Relaxed point defects in Cu2GaGePS3 (Cm)

Each is one defect in a periodic cell, named by the atoms that it adds and removes. Nearby atoms may have rearranged, and its site needn't be the most stable one. Unless it was free, the lattice is the bulk crystal's, which may come from another functional.

One Cu vacancy (Cu17Ga9Ge9P9S27), relaxed in r2SCAN:
71
Lattice="0 -11.1613 0 -7.3213 5.5807 6.4101 -25.9967 11.1613 6.3088" pbc="T T T"
Ga -3.371 -7.443 1.562
Ga -3.371 -3.719 1.562
Ga -3.373 0 1.56
S -9.077 -3.716 2.788
S -9.078 0 2.789
S -9.077 3.716 2.788
Cu -6.79 -3.722 3.189
Cu -13 -1.868 3.157
Cu -6.792 0 3.187
Cu -13 1.868 3.157
Cu -6.79 3.722 3.189
S -6.214 -5.581 4.4
S -12.447 -3.726 4.375
S -6.218 -1.861 4.394
S -12.442 0 4.361
S -6.218 1.861 4.394
S -12.447 3.726 4.375
Cu -10.22 -3.719 4.802
Cu -16.421 -1.905 4.792
Cu -10.215 0 4.799
Cu -16.421 1.905 4.792
Cu -10.22 3.719 4.802
S -15.758 0 5.921
S -21.974 1.867 5.889
S -15.747 3.78 5.91
S -21.992 5.581 5.907
S -15.747 7.381 5.91
S -21.974 9.294 5.889
S -9.526 -1.86 5.964
S -9.526 1.86 5.964
S -9.525 5.581 5.962
Ge -13.529 -3.719 6.329
Ge -19.704 -1.866 6.29
Ge -13.493 0 6.323
Ge -19.704 1.866 6.29
Ge -13.529 3.719 6.329
Ge -19.704 5.581 6.25
P -19.245 0 7.629
P -25.453 1.859 7.602
P -19.232 3.729 7.619
P -25.463 5.581 7.595
P -19.232 7.432 7.619
P -25.453 9.302 7.602
P -13.015 -1.859 7.658
P -13.015 1.859 7.658
P -13.015 5.581 7.657
Ga -16.916 0 7.934
Ga -23.116 1.818 7.92
Ga -16.889 3.724 7.892
Ga -23.135 5.581 7.919
Ga -16.889 7.437 7.892
Ga -23.116 9.343 7.92
S -28.837 5.581 9.137
S -28.835 9.301 9.134
S -28.835 13.022 9.134
S -22.617 3.712 9.172
S -22.617 7.45 9.172
S -22.643 11.161 9.192
Cu -26.546 5.581 9.546
Cu -26.537 9.329 9.556
Cu -20.363 11.161 9.562
Cu -26.537 12.993 9.556
S -25.974 3.717 10.74
S -25.974 7.444 10.74
S -25.961 11.161 10.761
Cu -29.983 9.308 11.141
Cu -29.983 13.014 11.141
Cu -29.98 5.581 11.15
Ge -33.251 5.581 12.676
Ge -33.25 9.295 12.671
Ge -33.25 13.028 12.671
